Relaxed point defects in Cu2GaSe2S (Cc)

Each is one defect in a periodic cell, named by the atoms that it adds and removes. Nearby atoms may have rearranged, and its site needn't be the most stable one. Unless it was free, the lattice is the bulk crystal's, which may come from another functional.

One S vacancy (Cu16Ga8S7Se16), relaxed in r2SCAN:
47
Lattice="5.6324 5.7779 -6.2653 -5.6324 5.7779 6.2653 13.4052 -23.1117 -0.0246" pbc="T T T"
Cu 14.552 -12.419 -3.153
Cu 11.166 -6.641 -3.166
Cu 4.569 4.897 -3.13
Ga 14.717 -16.302 -2.999
Ga 11.391 -10.531 -2.946
Ga 8.037 -4.783 -2.939
Ga 4.639 0.979 -2.923
Cu 7.89 -0.844 -2.466
Se 13.536 -14.373 -2.255
S 13.553 -10.615 -2.264
Se 6.783 -2.857 -2.279
Se 3.445 2.958 -2.285
S 3.464 6.67 -2.291
Se 10.171 -8.602 -2.235
S 10.188 -4.838 -2.24
S 6.798 1.019 -2.25
Cu 3.701 -4.422 -0.188
Ga 12.969 -18.334 -0.056
Cu 3.748 2.474 -0.063
Cu 13.413 -22.28 -0.045
Cu 10.033 -16.443 0
Cu 6.702 -10.687 -0.001
Cu 10.129 -8.565 0.145
Cu 6.773 -2.745 0.098
Cu 0.088 8.82 0.115
Ga 10.258 -12.549 0.179
Ga 6.924 -6.776 0.168
Ga 3.513 -1.011 0.19
Se 8.993 -10.58 0.842
Se 12.377 -20.348 0.919
Se 12.33 -16.273 0.861
Se 9.011 -14.478 0.858
S 12.408 -12.504 0.876
S 9.071 -6.723 0.876
Se 5.729 -4.786 0.893
Se 2.304 -2.956 0.915
S 5.676 -0.943 0.87
Se 2.268 0.958 0.893
Se 5.758 -8.71 0.961
Cu 8.973 -14.595 3.216
Cu 5.65 -8.812 3.316
Cu 2.322 -2.985 3.288
Cu -1.126 2.766 3.328
Se 7.857 -12.553 3.911
Se 4.57 -6.765 4.009
Se 1.17 -0.987 4.013
Se -2.213 4.784 4.012

One Cu vacancy (Cu15Ga8S8Se16), relaxed in r2SCAN:
47
Lattice="5.6324 5.7779 -6.2653 -5.6324 5.7779 6.2653 13.4052 -23.1117 -0.0246" pbc="T T T"
Cu 11.193 -6.639 -3.16
Cu 14.609 -12.412 -3.127
Cu 7.82 -0.898 -3.126
Cu 4.475 4.945 -3.133
Ga 14.761 -16.35 -2.968
Ga 11.378 -10.552 -2.984
Ga 8.004 -4.719 -2.976
Ga 4.631 0.965 -2.959
Se 13.519 -14.381 -2.274
S 13.539 -10.608 -2.258
S 10.178 -4.826 -2.266
Se 6.716 -2.829 -2.315
S 6.821 0.952 -2.266
Se 3.454 2.964 -2.258
Se 10.164 -8.596 -2.241
S 3.479 6.725 -2.236
Cu 10.071 -16.477 -0.016
Cu 6.714 -10.695 -0.018
Cu 3.329 -4.921 -0.025
Cu 6.765 -2.769 0.042
Cu -0.015 0.902 0.016
Ga 10.225 -12.553 0.141
Cu 10.188 -8.543 0.145
Ga 6.881 -6.772 0.142
Ga 3.533 -0.994 0.079
Cu 3.402 3.007 0.119
Cu 0.08 8.78 0.124
Ga 0.147 4.724 0.169
Se 12.358 -16.349 0.83
Se 9.002 -14.513 0.848
Se 9.002 -10.564 0.845
Se 5.644 -4.783 0.842
Se 2.299 0.982 0.84
S 12.393 -12.508 0.857
Se 5.664 -8.729 0.866
S 9.042 -6.729 0.875
Se 2.325 -2.944 0.885
S 5.686 -0.953 0.86
S 2.328 4.832 0.884
Se 12.389 -20.293 0.969
Cu 8.978 -14.56 3.23
Cu 5.639 -8.785 3.245
Cu 2.283 -3.001 3.263
Se -2.14 4.722 3.942
Se 7.843 -12.548 3.962
Se 4.5 -6.763 3.966
Se 1.162 -0.972 3.97
